Relaxed surfaces of La3Y2Al3O12 (Ia-3d)

Miller indices refer to the conventional cell with roughly a = 13.0 Å. A slab's termination, or an adsorbate's site, needn't be the most stable one. Unless it was free, the lattice is the bulk crystal's, which may come from another functional.

A (100) slab with Al2La10Y4O26 beyond the crystal's formula (Al44La52O194Y32, net moment 3.4 μB), relaxed in r2SCAN:
322
Lattice="18.3609 0 0 0 18.3609 0 0 0 29.5444" pbc="T T F"
O 5.198 14.51 7.74
La 6.827 16.029 8.441
La 6.888 6.87 8.51
La 16.078 6.901 8.517
La 16.047 16.069 8.506
O 8.058 4.895 8.781
O 18.047 5.722 8.778
O 14.083 8.046 8.789
O 5.741 8.85 8.79
O 17.185 14.084 8.769
O 8.875 14.856 8.813
O 4.883 17.365 8.794
O 14.894 18.055 8.785
O 15.066 2.763 9.249
O 2.755 5.889 9.247
O 11.015 7.876 9.25
O 17.044 11.015 9.244
O 1.807 17.089 9.243
O 7.886 1.828 9.262
O 5.91 11.899 9.297
O 11.939 15.067 9.257
O 11.175 0.686 9.701
O 0.699 2.022 9.705
O 3.875 2.578 9.703
O 11.757 3.871 9.696
O 2.032 9.901 9.694
O 9.843 11.193 9.712
O 13.029 11.752 9.711
O 2.542 13.086 9.713
Y 4.611 13.637 9.803
La 5.659 1.114 9.935
Al 15.045 1.095 9.893
Al 7.897 3.496 9.894
La 17.292 3.46 9.942
La 10.323 5.643 9.936
Al 1.084 5.882 9.887
Al 12.684 7.89 9.897
La 3.445 8.113 9.93
Al 5.886 10.24 9.91
La 14.826 10.318 9.945
La 8.072 12.715 9.947
Al 17.056 12.687 9.883
La 1.121 14.848 9.915
Al 10.272 15.039 9.908
Al 3.48 17.121 9.872
La 12.625 17.291 9.944
Y 9.131 0.168 10.031
Y 13.785 4.385 10.029
Y 4.377 4.603 10.028
Y 9.394 9.145 10.04
Y 18.357 9.423 10.035
Y 13.556 13.782 10.035
Y 0.184 18.354 10.027
O 15.663 5.627 10.342
O 5.62 6.475 10.342
O 8.163 7.274 10.343
O 16.479 8.169 10.346
O 14.786 15.661 10.344
O 17.322 16.47 10.335
O 6.508 14.777 10.396
O 7.253 17.355 10.373
O 1.07 7.497 10.639
O 3.514 15.502 10.609
O 16.65 1.082 10.661
O 6.287 3.531 10.652
O 12.693 6.281 10.657
O 7.491 10.198 10.688
O 15.448 12.688 10.653
O 10.251 16.648 10.671
O 13.688 0.825 11.043
O 9.251 3.77 11.047
O 0.816 4.533 11.044
O 12.947 9.244 11.05
O 4.527 9.97 11.05
O 0.047 12.965 11.027
O 3.732 0.091 11.062
O 10.024 13.687 11.072
La 2.298 2.283 11.404
La 11.457 2.281 11.391
La 2.384 11.501 11.389
La 11.459 11.488 11.43
Al 6.889 6.876 11.57
Al 16.07 6.895 11.571
Al 6.889 16.068 11.57
Al 16.06 16.063 11.569
O 4.484 12.907 11.942
O 0.873 0.121 12.02
O 9.302 0.885 12.018
O 13.648 3.701 12.021
O 3.696 4.461 12.022
O 10.078 9.307 12.03
O 0.132 10.079 12.031
O 12.884 13.645 12.033
O 6.358 1.141 12.424
O 16.588 3.465 12.414
O 10.31 6.363 12.413
O 3.457 7.399 12.406
O 15.542 10.311 12.416
O 7.43 12.63 12.413
O 1.131 15.542 12.392
O 12.644 16.584 12.419
O 7.217 5.558 12.702
O 17.389 6.559 12.7
O 14.747 7.22 12.7
O 6.56 8.195 12.701
O 16.395 14.742 12.697
O 8.21 15.736 12.719
O 5.564 16.404 12.709
O 15.733 17.384 12.7
La 3.482 14.887 13.047
La 17.24 1.147 13.133
La 5.712 3.437 13.127
Y 0.048 4.594 13.149
La 12.622 5.709 13.131
La 1.151 8.066 13.123
La 8.063 10.342 13.147
Al 5.778 12.62 13.125
La 14.894 12.626 13.137
Y 0.011 13.719 13.134
La 10.325 17.229 13.145
Y 4.542 -0.001 13.152
Y 13.769 0.045 13.152
Al 7.981 1.153 13.185
Al 14.969 3.437 13.187
Y 9.181 4.541 13.154
Al 3.433 5.785 13.185
Al 10.335 7.979 13.192
Y 4.598 9.21 13.152
Y 13.722 9.179 13.154
Al 17.164 10.338 13.187
Y 9.226 13.777 13.184
Al 12.614 14.968 13.201
Al 1.156 17.154 13.18
O 11.785 0.966 13.6
O 3.623 1.99 13.608
O 0.961 2.605 13.606
O 11.169 3.627 13.599
O 2.615 10.13 13.604
O 12.8 11.165 13.61
O 10.145 11.781 13.618
O 1.995 12.793 13.58
O 5.777 10.981 13.849
O 14.96 1.796 13.878
O 7.994 2.794 13.879
O 1.796 5.78 13.881
O 11.975 7.988 13.883
O 17.172 11.977 13.88
O 10.98 14.959 13.894
O 2.794 17.17 13.87
O 14.61 4.769 14.32
O 4.765 5.429 14.318
O 9 8.334 14.321
O 17.522 9.004 14.319
O 5.427 13.939 14.286
O 13.949 14.604 14.331
O 18.186 17.517 14.319
O 8.343 18.187 14.32
Al 2.293 2.296 14.776
Al 11.478 2.296 14.769
La 6.885 6.877 14.772
La 16.066 6.887 14.772
Al 2.297 11.47 14.756
Al 11.473 11.47 14.789
La 6.885 16.067 14.772
La 16.066 16.059 14.772
O 17.522 4.769 15.225
O 9.005 5.429 15.226
O 4.77 8.334 15.224
O 14.61 9.004 15.225
O 18.182 14.604 15.214
O 13.945 17.517 15.225
O 5.428 18.187 15.224
O 8.344 13.939 15.258
O 17.172 1.796 15.666
O 5.777 2.794 15.665
O 11.975 5.78 15.664
O 1.796 7.988 15.661
O 7.994 10.981 15.696
O 14.96 11.977 15.664
O 2.791 14.959 15.65
O 10.977 17.17 15.675
O 1.985 0.966 15.944
O 10.148 1.99 15.936
O 12.809 2.605 15.938
O 2.602 3.627 15.945
O 11.155 10.13 15.94
O 0.971 11.165 15.934
O 3.626 11.781 15.927
O 11.775 12.793 15.964
Al 1.156 14.968 16.344
Y 0.001 0.045 16.393
Y 9.229 -0.001 16.392
La 14.892 1.147 16.412
Al 5.789 1.153 16.36
La 8.059 3.437 16.417
Al 17.162 3.437 16.358
Y 4.59 4.541 16.391
Y 13.723 4.594 16.395
La 1.149 5.709 16.414
Al 10.338 5.785 16.359
Al 3.435 7.979 16.353
La 12.62 8.066 16.422
Y 0.049 9.179 16.39
Y 9.173 9.21 16.393
La 5.707 10.342 16.398
Al 14.967 10.338 16.357
Al 7.993 12.62 16.42
La 17.237 12.626 16.407
Y 13.759 13.719 16.411
Y 4.544 13.777 16.36
La 3.446 17.229 16.399
Al 12.614 17.154 16.364
La 10.289 14.887 16.497
O 6.553 5.558 16.842
O 14.743 6.559 16.844
O 17.384 7.22 16.845
O 7.21 8.195 16.844
O 15.737 14.742 16.847
O 5.56 15.736 16.826
O 8.207 16.404 16.836
O 16.399 17.384 16.845
O 7.413 1.141 17.121
O 15.544 3.465 17.13
O 3.461 6.363 17.132
O 10.313 7.399 17.139
O 16.589 10.311 17.129
O 6.341 12.63 17.131
O 1.127 16.584 17.126
O 12.639 15.542 17.152
O 12.898 0.121 17.524
O 4.469 0.885 17.527
O 0.123 3.701 17.523
O 10.075 4.461 17.523
O 3.693 9.307 17.515
O 13.639 10.079 17.514
O 0.887 13.645 17.512
O 9.286 12.907 17.602
Al 6.882 6.876 17.974
Al 16.062 6.895 17.974
Al 6.881 16.068 17.975
Al 16.072 16.063 17.976
La 11.473 2.283 18.141
La 2.312 11.488 18.114
La 2.314 2.281 18.154
La 11.387 11.501 18.156
O 10.038 0.091 18.482
O 0.082 0.825 18.502
O 4.519 3.77 18.498
O 12.955 4.533 18.5
O 0.824 9.244 18.495
O 9.243 9.97 18.495
O 13.724 12.965 18.518
O 3.746 13.687 18.473
O 15.481 1.082 18.883
O 7.484 3.531 18.893
O 1.077 6.281 18.888
O 12.7 7.497 18.906
O 6.279 10.198 18.857
O 16.683 12.688 18.892
O 10.256 15.502 18.935
O 3.52 16.648 18.873
O 7.263 14.777 19.148
O 16.469 5.627 19.203
O 8.151 6.475 19.202
O 5.608 7.274 19.201
O 15.653 8.169 19.198
O 17.346 15.661 19.201
O 14.81 16.47 19.21
O 6.517 17.355 19.171
Y 4.64 0.168 19.513
Y 18.347 4.385 19.516
Y 9.393 4.603 19.517
Y 4.377 9.145 19.505
Y 13.774 9.423 19.51
Y 0.215 13.782 19.51
Y 13.586 18.354 19.518
La 8.112 1.114 19.61
La 14.84 3.46 19.603
La 3.447 5.643 19.608
Al 1.087 7.89 19.648
La 10.326 8.113 19.614
Al 7.884 10.24 19.635
La 17.306 10.318 19.599
La 5.698 12.715 19.598
La 12.65 14.848 19.629
Al 3.499 15.039 19.636
La 1.146 17.291 19.6
Al 17.087 1.095 19.651
Al 5.874 3.496 19.651
Al 12.687 5.882 19.657
Al 15.076 12.687 19.661
Y 9.159 13.637 19.742
Al 10.29 17.121 19.672
O 2.596 0.686 19.843
O 13.072 2.022 19.84
O 9.895 2.578 19.841
O 2.014 3.871 19.849
O 11.739 9.901 19.85
O 3.928 11.193 19.832
O 0.742 11.752 19.833
O 11.229 13.086 19.832
O 7.86 11.899 20.247
O 5.884 1.828 20.283
O 17.066 2.763 20.296
O 11.016 5.889 20.298
O 2.756 7.876 20.295
O 15.088 11.015 20.301
O 1.832 15.067 20.287
O 11.964 17.089 20.302
O 4.896 14.856 20.732
O 5.712 4.895 20.763
O 14.085 5.722 20.767
O 18.048 8.046 20.756
O 8.03 8.85 20.754
O 14.946 14.084 20.775
O 8.887 17.365 20.75
O 17.237 18.055 20.759
La 6.883 6.87 21.034
La 16.054 6.901 21.027
La 16.085 16.069 21.039
La 6.943 16.029 21.103
O 8.573 14.51 21.804

A (100) slab with AlLa3Y2O8 beyond the crystal's formula (Al22La24O92Y16, net moment 2 μB), relaxed in r2SCAN:
154
Lattice="12.9831 0 0 0 12.9831 0 0 0 28.6231" pbc="T T F"
La 0 9.737 8.006
O 10.679 9.207 8.33
O 2.304 10.268 8.33
O 10.861 0.367 8.837
O 2.123 6.124 8.837
O 8.648 6.922 8.806
O 4.335 12.553 8.806
O 5.547 8.326 9.225
O 7.436 11.149 9.225
O 0.979 1.881 9.259
O 12.004 4.611 9.259
Al 9.813 8.102 9.429
La 3.282 8.264 9.379
La 9.701 11.211 9.379
Al 3.17 11.372 9.429
Y 6.38 0.043 9.507
Y 12.961 0.016 9.462
Y 6.603 6.448 9.507
Y 0.022 6.475 9.462
La 3.269 1.545 9.588
La 9.714 4.947 9.588
O 0.644 8.586 9.947
O 12.339 10.889 9.947
Al 9.981 1.289 9.964
O 5.645 2.094 9.958
O 7.338 4.398 9.958
Al 3.002 5.202 9.964
O 8.483 0.539 10.242
O 4.5 5.952 10.242
O 10.945 6.985 10.23
O 2.038 12.49 10.23
O 10.382 2.803 10.609
O 2.602 3.689 10.609
O 9.066 9.248 10.587
O 3.917 10.227 10.587
La 6.492 9.737 10.827
La 0 3.246 10.874
Al 6.492 3.246 11.017
Al 0 9.737 11.137
O 12.341 0.696 11.446
O 0.642 5.795 11.446
O 7.037 7.16 11.498
O 5.947 12.314 11.498
O 2.833 7.657 11.923
O 10.15 11.818 11.923
O 3.638 1.155 11.997
O 9.345 5.336 11.997
O 7.654 2.545 12.251
O 5.33 3.946 12.251
O 11.807 9.043 12.281
O 1.176 10.432 12.281
La 1.571 0 12.685
Al 4.813 -0.001 12.694
Y 3.243 3.232 12.743
Y 9.741 3.26 12.743
Al 1.685 6.525 12.699
La 4.934 6.515 12.68
Al 8.17 6.492 12.694
La 11.413 6.491 12.685
Y 3.295 9.738 12.683
Y 9.689 9.737 12.683
La 8.049 12.959 12.68
Al 11.298 12.95 12.699
O 1.145 2.5 13.129
O 11.839 3.992 13.129
O 5.348 8.993 13.146
O 7.635 10.482 13.146
O 10.15 1.152 13.375
O 2.833 5.34 13.375
O 9.318 7.654 13.409
O 3.665 11.82 13.409
O 5.986 0.702 13.84
O 6.997 5.79 13.84
O 0.497 7.185 13.844
O 12.487 12.289 13.844
Al 0 3.246 14.306
La 6.492 3.246 14.312
La 0 9.737 14.312
Al 6.492 9.737 14.318
O 3.947 2.74 14.783
O 9.036 3.752 14.783
O 2.552 9.241 14.78
O 10.431 10.234 14.78
O 2.083 0.419 15.214
O 10.9 6.072 15.214
O 4.398 6.904 15.248
O 8.585 12.57 15.248
O 12.238 2.102 15.477
O 0.745 4.389 15.477
O 7.238 8.593 15.495
O 5.745 10.882 15.495
Y 0.001 0.049 15.94
Al 3.245 1.567 15.929
La 9.761 1.688 15.944
La 3.222 4.803 15.944
Al 9.738 4.925 15.929
Y -0.001 6.443 15.94
Y 6.505 6.495 15.88
Al 3.213 8.052 15.924
La 9.737 8.167 15.938
La 3.246 11.308 15.938
Al 9.77 11.423 15.924
Y 6.478 12.98 15.88
O 12.289 8.561 16.342
O 0.694 10.913 16.342
O 7.192 2.084 16.372
O 5.791 4.408 16.372
O 4.401 0.392 16.626
O 8.582 6.099 16.626
O 2.08 6.904 16.7
O 10.903 12.571 16.7
O 2.577 2.701 17.125
O 10.406 3.791 17.125
O 3.942 9.095 17.177
O 9.041 10.379 17.177
Al 0 9.737 17.486
Al 6.492 3.246 17.606
La 6.492 9.737 17.749
La 0 3.246 17.796
O 0.489 0.672 18.036
O 12.494 5.82 18.036
O 6.049 7.136 18.015
O 6.935 12.339 18.015
O 9.198 1.255 18.381
O 3.785 5.237 18.381
O 10.231 7.699 18.393
O 2.752 11.775 18.393
O 5.34 2.399 18.665
O 7.644 4.092 18.665
Al 4.535 6.735 18.659
O 1.151 9.093 18.676
O 11.832 10.381 18.676
Al 8.448 12.74 18.659
La 4.79 0.023 19.035
La 8.193 6.468 19.035
Y 3.289 3.134 19.116
Y 9.694 3.357 19.116
La 11.51 0.036 19.244
La 1.473 6.456 19.244
Al 11.348 6.568 19.194
Y 3.262 9.715 19.161
Y 9.721 9.76 19.161
Al 1.635 12.907 19.194
O 11.572 2.301 19.398
O 1.411 4.191 19.398
O 7.857 8.759 19.364
O 5.126 10.716 19.364
O 2.815 1.089 19.817
O 10.168 5.402 19.817
O 3.613 7.615 19.786
O 9.37 11.86 19.786
O 12.453 7.433 20.293
O 0.53 12.042 20.293
La 0 9.737 20.617
